Relaxed point defects in Al2Si4O11 (P-1)

Each is one defect in a periodic cell, named by the atoms that it adds and removes. Nearby atoms may have rearranged, and its site needn't be the most stable one. Unless it was free, the lattice is the bulk crystal's, which may come from another functional.

One interstitial Ag atom (AgAl8O44Si16, charge -1), loosely relaxed in r2SCAN+rVV10:
69
Lattice="10.3635 0.0062 0.0356 0.7719 4.7227 -9.2026 4.9682 9.111 0.0034" pbc="T T T"
Al 7.327 5.611 -9.164
Al 4.742 10.114 -9.173
Al 9.468 12.922 -9.161
O 5.93 4.686 -9.06
Al 12.192 8.472 -9.133
O 3.318 9.232 -9.035
O 6.615 7.067 -8.125
O 6.136 9.768 -8.053
O 11.253 9.792 -8.094
O 3.445 5.041 -8.031
O 8.672 5.1 -8.034
O 11.966 7.039 -8.019
O 9.14 11.529 -8.043
O 14.505 11.628 -8.014
Ag 9.003 8.308 -7.293
Si 6.383 6.94 -6.518
Si 11.462 9.929 -6.481
Si 3.724 5.302 -6.444
Si 8.909 5.332 -6.433
Si 11.636 6.933 -6.425
Si 6.288 9.896 -6.428
Si 8.942 11.459 -6.423
Si 14.161 11.501 -6.426
O 4.946 6.303 -6.181
O 10.188 6.278 -6.111
O 12.725 10.86 -6.141
O 7.504 10.867 -6.002
O 7.542 5.992 -5.861
O 4.047 3.851 -5.818
O 9.211 3.88 -5.79
O 2.389 5.962 -5.798
O 6.411 8.401 -5.808
O 11.71 8.444 -5.84
O 4.938 10.559 -5.818
O 10.17 10.621 -5.783
O 6.032 3.325 -3.329
O 11.223 3.339 -3.312
O 4.371 5.414 -3.341
O 9.572 5.414 -3.312
O 8.475 7.835 -3.335
O 13.652 7.873 -3.336
O 6.86 9.975 -3.329
O 12.016 9.995 -3.323
O 8.657 2.914 -3.027
O 3.457 2.955 -2.996
O 5.874 7.549 -2.976
O 11.065 7.539 -3.011
Si 1.99 2.361 -2.716
Si 7.177 2.378 -2.693
Si 9.847 3.945 -2.689
Si 4.688 3.958 -2.685
Si 4.426 6.909 -2.72
Si 9.622 6.898 -2.665
Si 7.138 8.501 -2.71
Si 12.302 8.524 -2.714
O 1.669 2.268 -1.117
O 6.892 2.26 -1.089
O 10.077 4.136 -1.081
O 4.885 4.159 -1.085
O 4.06 6.787 -1.135
O 9.378 6.813 -1.065
O 7.411 8.75 -1.118
O 12.523 8.745 -1.109
O 7.45 4.951 -0.885
O 15.281 9.166 -0.078
Al 1.419 0.859 -0.01
Al 6.418 3.847 -0.019
Al 8.911 5.311 -0.01
Al 13.859 8.275 0.017

One interstitial Ag atom (AgAl8O44Si16, atomic moments summing to 0.6 μB), loosely relaxed in r2SCAN+rVV10:
69
Lattice="10.3635 0.0062 0.0356 0.7719 4.7227 -9.2026 4.9682 9.111 0.0034" pbc="T T T"
Al 7.358 5.577 -9.168
Al 4.701 10.137 -9.17
Al 9.464 12.971 -9.157
Al 12.2 8.439 -9.144
O 5.935 4.707 -8.997
O 3.287 9.253 -8.986
O 6.751 7.07 -8.072
O 3.428 5.023 -8.034
O 8.702 5.095 -8.028
O 11.957 7.018 -8.021
O 6.072 9.681 -8.05
O 11.172 9.681 -8.048
O 9.227 11.54 -8.045
O 14.531 11.637 -8.014
Ag 8.995 8.313 -7.109
Si 6.415 6.918 -6.475
Si 3.734 5.294 -6.45
Si 8.924 5.307 -6.418
Si 11.656 6.914 -6.418
Si 6.254 9.876 -6.43
Si 11.451 9.897 -6.443
Si 8.949 11.463 -6.432
Si 14.151 11.489 -6.433
O 4.953 6.314 -6.228
O 12.683 10.89 -6.196
O 10.194 6.276 -6.113
O 7.483 10.873 -6.101
O 4.076 3.846 -5.819
O 9.231 3.857 -5.776
O 2.401 5.939 -5.793
O 7.554 5.951 -5.828
O 6.464 8.394 -5.79
O 11.75 8.422 -5.818
O 4.899 10.513 -5.817
O 10.124 10.557 -5.771
O 4.355 5.439 -3.378
O 8.483 7.886 -3.378
O 6.826 9.99 -3.354
O 12.028 10.012 -3.355
O 6.029 3.359 -3.348
O 11.203 3.351 -3.346
O 9.535 5.441 -3.333
O 13.678 7.912 -3.343
O 3.438 2.963 -3.029
O 8.633 2.956 -2.951
O 5.904 7.522 -2.954
O 11.083 7.55 -3.029
Si 1.967 2.375 -2.742
Si 7.15 2.385 -2.705
Si 4.66 3.977 -2.744
Si 9.85 3.979 -2.708
Si 4.429 6.925 -2.731
Si 9.624 6.939 -2.721
Si 7.14 8.526 -2.731
Si 12.317 8.544 -2.734
O 6.786 2.239 -1.117
O 1.66 2.287 -1.135
O 4.853 4.199 -1.133
O 10.139 4.226 -1.112
O 4.043 6.788 -1.149
O 9.343 6.863 -1.116
O 7.431 8.788 -1.142
O 12.522 8.76 -1.119
O 7.563 4.742 -0.482
O 15.283 9.176 -0.148
Al 1.416 0.86 -0.029
Al 6.243 3.756 -0.041
Al 9.062 5.42 -0.037
Al 13.873 8.28 0.002

One interstitial Ag atom (AgAl8O44Si16, charge +2, atomic moments summing to 0.9 μB), loosely relaxed in r2SCAN+rVV10:
69
Lattice="10.3635 0.0062 0.0356 0.7719 4.7227 -9.2026 4.9682 9.111 0.0034" pbc="T T T"
Al 2.009 5.477 -9.197
Ag 4.597 7.007 -9.176
Al 7.185 8.536 -9.165
Al 10.058 10.246 -9.164
Al 14.467 12.885 -9.159
Al 12.199 8.392 -9.091
O 8.626 9.37 -9.146
Al 4.748 10.107 -9.121
O 3.527 8.848 -8.915
O 8.494 4.958 -8.006
O 3.417 5.065 -8.046
O 11.88 6.968 -8.036
O 6.795 7.09 -8.044
O 6.122 9.685 -8.038
O 11.382 9.708 -8.014
O 14.358 11.465 -8.004
O 9.479 11.692 -8.014
Si 3.696 5.323 -6.417
Si 8.845 5.27 -6.42
Si 6.432 6.945 -6.419
Si 11.545 6.874 -6.425
Si 6.346 9.908 -6.418
Si 11.499 9.857 -6.366
Si 14.162 11.437 -6.361
Si 9.051 11.513 -6.433
O 4.91 6.397 -6.305
O 10.056 6.31 -6.222
O 7.588 10.897 -6.199
O 12.744 10.793 -5.999
O 9.249 3.837 -5.796
O 4.112 3.893 -5.792
O 2.317 5.903 -5.816
O 7.487 5.902 -5.793
O 6.58 8.424 -5.796
O 11.692 8.358 -5.807
O 5.003 10.547 -5.8
O 10.147 10.524 -5.793
O 4.309 5.396 -3.365
O 8.384 7.852 -3.354
O 6.808 9.976 -3.355
O 6.106 3.389 -3.339
O 11.298 3.393 -3.328
O 9.538 5.46 -3.324
O 13.604 7.882 -3.323
O 12.064 10.05 -3.311
O 11.007 7.617 -3.123
O 5.8 7.503 -2.953
O 3.512 2.892 -2.857
O 8.73 2.987 -2.896
Si 9.591 6.971 -2.757
Si 12.253 8.551 -2.751
Si 1.991 2.344 -2.738
Si 7.241 2.423 -2.695
Si 4.725 3.965 -2.74
Si 9.941 4.027 -2.7
Si 4.338 6.887 -2.719
Si 7.042 8.492 -2.735
O 1.631 2.203 -1.111
O 6.904 2.326 -1.085
O 5 4.221 -1.11
O 10.294 4.339 -1.115
O 3.908 6.706 -1.139
O 9.399 6.944 -1.114
O 7.269 8.716 -1.116
O 12.367 8.697 -1.103
O 4.894 0.443 -0.233
Al 6.586 0.905 -0.029
Al 8.642 8.293 -0.031
O 15.124 9.044 0.009

One interstitial N atom (Al8NO44Si16, charge -3), loosely relaxed in r2SCAN+rVV10:
69
Lattice="10.3635 0.0062 0.0356 0.7719 4.7227 -9.2026 4.9682 9.111 0.0034" pbc="T T T"
Al 7.26 5.625 -9.15
Al 14.64 12.887 -9.164
Al 2.111 5.547 -9.105
Al 12.157 8.44 -9.122
Al 6.987 8.477 -9.095
Al 9.867 10.227 -9.085
Al 9.493 13.184 -9.12
O 8.427 9.369 -9.032
O 11.014 4.766 -8.861
O 8.483 4.972 -7.959
O 3.482 5.162 -8.035
O 6.763 7.058 -8.024
O 11.948 7.085 -7.991
O 5.922 9.641 -8.026
O 11.198 9.68 -7.967
O 9.378 11.724 -7.982
O 14.348 11.542 -7.911
O 5.64 5.186 -6.991
Si 8.853 5.268 -6.392
Si 4.029 5.388 -6.395
Si 6.301 6.701 -6.398
Si 11.632 6.83 -6.408
Si 6.271 9.799 -6.437
Si 8.929 11.551 -6.406
Si 11.393 9.835 -6.342
O 7.486 10.858 -6.258
Si 14.12 11.416 -6.328
O 10.169 6.191 -6.221
O 12.686 10.732 -6.01
O 2.414 5.882 -5.877
O 6.689 8.361 -5.899
O 11.576 8.339 -5.755
O 10.06 10.552 -5.767
O 9.164 3.807 -5.709
O 3.9 3.864 -5.695
O 7.646 6.032 -5.666
O 4.939 10.477 -5.745
N 4.771 6.751 -5.52
Si 4.543 6.959 -3.852
O 13.67 7.976 -3.479
O 5.974 3.344 -3.329
O 11.178 3.347 -3.281
O 4.262 5.434 -3.342
O 9.59 5.497 -3.275
O 8.526 7.931 -3.262
O 6.864 10.001 -3.322
O 12.039 10.034 -3.297
O 5.906 7.544 -3.155
O 3.402 2.99 -2.852
O 8.577 3.062 -2.95
O 11.151 7.546 -2.913
Si 1.94 2.365 -2.661
Si 7.121 2.411 -2.66
Si 4.636 4.031 -2.686
Si 9.837 4.022 -2.664
Si 7.106 8.504 -2.711
Si 12.399 8.555 -2.682
Si 9.673 6.992 -2.623
O 1.503 2.198 -1.102
O 6.875 2.341 -1.061
O 4.969 4.248 -1.115
O 10.07 4.241 -1.059
O 7.254 8.693 -1.086
O 12.619 8.858 -1.102
O 9.327 6.84 -1.045
O 4.018 6.852 -1.044
O 10.014 9.349 -0.583
O 2.494 4.491 -0.044
Al 3.885 5.472 -0.034

One interstitial N atom (Al8NO44Si16, charge -1), loosely relaxed in r2SCAN+rVV10:
69
Lattice="10.3635 0.0062 0.0356 0.7719 4.7227 -9.2026 4.9682 9.111 0.0034" pbc="T T T"
Al 12.259 8.437 -9.157
Al 9.447 13.044 -9.18
O 3.324 9.333 -9.084
O 8.779 5.132 -8.058
O 6.083 9.663 -8.054
O 14.645 11.722 -8.064
N 3.484 5.087 -8.041
O 6.878 7.073 -8.04
O 11.914 7.054 -8.036
O 11.223 9.665 -8.04
O 9.389 11.609 -8.036
O 2.146 4.324 -7.853
Si 6.504 6.936 -6.453
Si 6.336 9.898 -6.452
Si 11.511 9.937 -6.457
Si 14.244 11.547 -6.486
Si 3.772 5.347 -6.394
Si 9.011 5.367 -6.445
Si 11.698 6.966 -6.423
Si 9.024 11.533 -6.446
O 12.78 10.916 -6.27
O 5.06 6.311 -6.174
O 7.619 10.806 -6.166
O 10.224 6.37 -6.128
O 4.995 10.579 -5.851
O 9.304 3.905 -5.812
O 7.647 5.976 -5.822
O 6.569 8.425 -5.819
O 11.789 8.477 -5.818
O 10.204 10.617 -5.791
O 4.075 3.879 -5.739
O 2.487 6.091 -5.727
O 6.082 3.373 -3.355
O 4.373 5.442 -3.373
O 9.586 5.455 -3.359
O 8.486 7.889 -3.407
O 13.668 7.896 -3.354
O 6.885 10.016 -3.377
O 12.097 10.032 -3.352
O 11.266 3.359 -3.344
O 5.916 7.536 -3.113
O 11.073 7.591 -3.069
O 3.495 2.965 -2.978
O 8.674 3.013 -2.955
Si 4.463 6.949 -2.774
Si 7.137 8.533 -2.771
Si 2.015 2.376 -2.706
Si 7.211 2.404 -2.708
Si 4.712 3.988 -2.743
Si 9.921 4.005 -2.714
Si 9.63 6.957 -2.746
Si 12.322 8.547 -2.738
O 4.174 6.839 -1.17
O 7.352 8.708 -1.176
O 1.712 2.289 -1.114
O 6.844 2.267 -1.124
O 4.969 4.247 -1.143
O 10.21 4.282 -1.132
O 9.331 6.861 -1.147
O 12.481 8.701 -1.12
O 15.074 9.494 -0.702
O 7.728 4.601 -0.074
Al 13.952 8.372 -0.098
O 5.146 0.097 0.011
Al 1.259 0.794 -0.039
Al 6.632 0.868 0.015
Al 6.291 3.738 0.003
Al 3.997 5.466 0.005
Al 9.168 5.468 0.006

One interstitial N atom (Al8NO44Si16, charge +3), loosely relaxed in r2SCAN+rVV10:
69
Lattice="10.3635 0.0062 0.0356 0.7719 4.7227 -9.2026 4.9682 9.111 0.0034" pbc="T T T"
O 5.943 4.891 -9.181
O 8.214 9.569 -9.142
O 3.26 9.04 -8.973
O 3.484 5.136 -8.078
O 11.81 6.956 -8.069
O 11.148 9.648 -8.105
O 8.755 4.939 -8.021
O 7.003 7.119 -8.01
O 14.809 11.461 -7.982
O 9.332 11.7 -8.035
N 3.824 8.4 -7.949
O 4.962 8.865 -7.768
Si 3.804 5.417 -6.483
Si 11.509 9.88 -6.485
Si 8.951 5.226 -6.402
Si 11.593 6.889 -6.424
Si 6.556 6.954 -6.434
Si 14.346 11.383 -6.372
Si 9.094 11.595 -6.419
O 5.038 6.439 -6.281
O 12.926 10.637 -6.349
O 10.162 6.241 -6.126
O 7.685 10.871 -6.028
O 2.446 6.024 -5.85
O 11.649 8.401 -5.869
O 9.298 3.764 -5.789
O 4.131 3.974 -5.813
O 7.581 5.857 -5.827
O 10.304 10.707 -5.82
O 6.712 8.391 -5.657
O 5.099 10.526 -5.596
Si 6.572 9.951 -5.365
O 6.826 10.06 -3.595
O 11.225 3.448 -3.383
O 9.425 5.462 -3.395
O 13.686 7.849 -3.405
O 8.503 7.955 -3.439
O 12.032 9.915 -3.386
O 6.068 3.28 -3.272
O 4.491 5.405 -3.343
O 8.676 2.888 -3.123
O 11.099 7.451 -3.02
O 3.453 2.987 -2.892
O 5.905 7.61 -2.949
Si 7.233 2.277 -2.783
Si 9.788 4.005 -2.824
Si 4.458 6.921 -2.784
Si 9.597 6.95 -2.77
Si 7.179 8.543 -2.756
Si 12.327 8.451 -2.754
Si 1.949 2.475 -2.745
Si 4.738 3.955 -2.702
O 1.509 2.308 -1.188
O 9.936 4.239 -1.186
O 4.014 6.732 -1.206
O 9.233 6.899 -1.166
O 7.488 8.979 -1.237
O 7.054 2.175 -1.141
O 12.575 8.661 -1.136
O 4.967 4.178 -1.022
O 4.996 9.032 -0.258
Al 6.465 3.521 -0.139
Al 1.399 0.848 -0.031
Al 6.72 0.77 0.01
Al 11.063 3.589 0.006
Al 4.081 5.451 -0.039
Al 8.995 5.55 0.014
Al 13.926 8.217 0.01
Al 8.733 8.379 -0.005

One interstitial N atom (Al8NO44Si16, charge -2, atomic moments summing to 0.7 μB), loosely relaxed in r2SCAN+rVV10:
69
Lattice="10.3635 0.0062 0.0356 0.7719 4.7227 -9.2026 4.9682 9.111 0.0034" pbc="T T T"
Al 2.236 5.549 -9.175
Al 7.427 5.675 -9.174
O 0.791 4.686 -9.114
Al 7.131 8.669 -9.091
Al 9.605 10.119 -9.095
Al 14.67 12.954 -9.139
O 3.575 5.102 -8.062
O 5.898 9.672 -8.082
O 9.3 11.67 -8.073
O 8.685 5.058 -8.013
O 12.036 7.028 -8.003
O 6.887 7.105 -8.034
O 11.07 9.574 -8.014
O 14.399 11.557 -8.048
N 8.238 9.571 -7.403
Si 6.483 9.882 -6.522
Si 8.822 11.252 -6.519
Si 3.855 5.212 -6.444
Si 8.979 5.254 -6.413
Si 6.529 6.944 -6.439
Si 11.717 6.863 -6.408
Si 11.377 9.828 -6.416
Si 14.165 11.366 -6.434
O 5.111 6.211 -6.208
O 10.285 6.167 -6.173
O 12.685 10.75 -6.2
O 4.134 3.744 -5.897
O 4.947 10.412 -5.904
O 7.28 11.206 -5.898
O 9.213 3.771 -5.815
O 2.525 5.937 -5.815
O 7.684 5.992 -5.786
O 6.509 8.399 -5.755
O 11.692 8.354 -5.778
O 10.091 10.511 -5.736
O 5.986 3.28 -3.309
O 11.174 3.33 -3.285
O 4.37 5.387 -3.324
O 9.603 5.43 -3.298
O 8.53 7.85 -3.309
O 13.705 7.873 -3.329
O 6.841 9.945 -3.328
O 12.042 9.995 -3.289
O 8.604 2.971 -3.114
O 3.402 2.938 -2.982
O 5.927 7.489 -2.979
O 11.131 7.53 -2.972
Si 1.94 2.336 -2.725
Si 7.172 2.391 -2.679
Si 4.644 3.916 -2.673
Si 9.802 3.948 -2.68
Si 4.463 6.884 -2.717
Si 7.163 8.484 -2.714
Si 12.36 8.527 -2.692
Si 9.677 6.908 -2.641
O 1.582 2.208 -1.131
O 7.017 2.328 -1.061
O 4.836 4.097 -1.075
O 9.918 4.058 -1.057
O 4.115 6.787 -1.13
O 7.413 8.728 -1.118
O 12.632 8.776 -1.102
O 9.438 6.815 -1.049
O 7.401 5.003 -0.791
O 5.179 0.17 -0.167
O 12.68 4.651 -0.166
Al 11.303 3.704 0.033
Al 3.835 5.358 -0.029
Al 8.789 8.293 -0.001

One interstitial N atom (Al8NO44Si16, atomic moments summing to 0.7 μB), loosely relaxed in r2SCAN+rVV10:
69
Lattice="10.3635 0.0062 0.0356 0.7719 4.7227 -9.2026 4.9682 9.111 0.0034" pbc="T T T"
Al 2.209 5.561 -9.136
Al 6.946 8.382 -9.13
Al 9.924 10.156 -9.126
Al 14.675 12.972 -9.105
O 11.14 4.712 -8.9
N 8.606 8.979 -8.488
O 8.62 5.036 -7.995
O 3.562 5.081 -8.015
O 6.673 6.944 -8.027
O 12.063 7.083 -7.99
O 5.954 9.599 -8.027
O 11.31 9.708 -8.011
O 14.438 11.547 -7.997
O 9.324 11.605 -8.024
Si 3.745 5.294 -6.397
Si 8.944 5.326 -6.416
Si 6.434 6.878 -6.413
Si 11.65 6.936 -6.415
Si 6.246 9.844 -6.428
Si 11.474 9.892 -6.393
Si 8.961 11.456 -6.431
Si 14.156 11.485 -6.385
O 10.158 6.367 -6.217
O 7.501 10.824 -6.211
O 4.979 6.278 -6.077
O 12.693 10.896 -6.068
O 4.032 3.824 -5.779
O 9.305 3.875 -5.788
O 2.378 5.925 -5.799
O 7.594 5.947 -5.77
O 6.537 8.379 -5.808
O 11.749 8.42 -5.768
O 4.921 10.511 -5.782
O 10.101 10.507 -5.793
O 5.979 3.304 -3.321
O 11.179 3.326 -3.298
O 4.325 5.399 -3.301
O 9.585 5.454 -3.312
O 8.531 7.898 -3.304
O 13.718 7.89 -3.318
O 6.815 9.952 -3.339
O 12.049 10 -3.296
O 3.403 2.916 -2.975
O 8.586 3.015 -2.997
O 5.945 7.462 -3.009
O 11.14 7.533 -2.96
Si 1.932 2.332 -2.706
Si 7.143 2.385 -2.683
Si 4.622 3.926 -2.691
Si 9.831 3.983 -2.689
Si 4.467 6.899 -2.708
Si 9.675 6.942 -2.671
Si 7.147 8.493 -2.711
Si 12.369 8.533 -2.691
O 1.574 2.203 -1.117
O 6.881 2.295 -1.063
O 4.868 4.133 -1.092
O 10.021 4.169 -1.064
O 4.18 6.833 -1.097
O 9.368 6.815 -1.078
O 7.339 8.716 -1.096
O 12.642 8.778 -1.094
O 7.426 4.95 -0.508
O 12.794 4.638 -0.222
O 10.101 9.188 -0.233
Al 6.599 0.848 0.013
Al 11.415 3.72 0.026
Al 3.9 5.403 -0.01
Al 8.716 8.27 0.005

One interstitial N atom (Al8NO44Si16, charge +2, atomic moments summing to 0.7 μB), loosely relaxed in r2SCAN+rVV10:
69
Lattice="10.3635 0.0062 0.0356 0.7719 4.7227 -9.2026 4.9682 9.111 0.0034" pbc="T T T"
Al 7.351 5.582 -9.153
Al 2.562 5.758 -9.176
Al 7.037 8.394 -9.16
Al 9.91 10.105 -9.156
O 5.906 4.734 -9.08
Al 12.213 8.475 -9.138
Al 4.791 10.079 -9.133
Al 14.344 12.763 -9.145
Al 9.496 12.89 -9.123
O 13.66 9.321 -9.045
O 3.521 4.961 -7.953
O 8.757 4.982 -8.044
O 12.046 6.942 -8.04
O 6.891 7.003 -8.002
O 6.072 9.559 -7.977
O 11.186 9.552 -7.985
O 9.34 11.507 -7.978
O 14.592 11.534 -7.929
Si 8.989 5.238 -6.393
Si 6.52 6.863 -6.409
Si 11.708 6.851 -6.398
Si 6.311 9.798 -6.363
Si 11.474 9.809 -6.385
Si 9.01 11.398 -6.37
Si 3.825 5.237 -6.348
Si 14.195 11.391 -6.331
O 10.229 6.248 -6.221
O 5.039 6.274 -6.186
O 12.707 10.819 -6.169
O 7.532 10.817 -6.119
O 9.306 3.789 -5.754
O 2.454 5.878 -5.775
O 7.633 5.86 -5.796
O 11.814 8.338 -5.791
O 4.147 3.78 -5.742
O 6.619 8.334 -5.741
O 4.948 10.413 -5.735
O 10.13 10.424 -5.734
O 6.081 3.375 -3.34
O 11.237 3.369 -3.338
O 9.505 5.424 -3.336
O 4.374 5.457 -3.318
O 8.486 7.907 -3.308
O 13.666 7.905 -3.29
O 6.855 10.022 -3.307
O 12.024 9.991 -3.338
O 3.506 2.978 -3.018
O 11.063 7.497 -3.024
O 8.661 2.932 -2.931
O 5.889 7.583 -2.906
Si 2.029 2.427 -2.759
Si 7.172 2.369 -2.706
Si 4.722 3.988 -2.724
Si 9.868 3.973 -2.714
Si 4.436 6.941 -2.706
Si 9.603 6.908 -2.704
Si 12.268 8.511 -2.75
Si 7.149 8.555 -2.711
O 9.827 0.928 -1.448
O 6.815 2.224 -1.107
O 1.765 2.352 -1.131
O 4.955 4.222 -1.108
O 10.153 4.223 -1.11
O 9.288 6.804 -1.094
O 4.12 6.859 -1.065
O 12.436 8.69 -1.112
O 7.36 8.792 -1.062
N 10.165 0.347 -0.474
O 7.691 4.544 -0.047
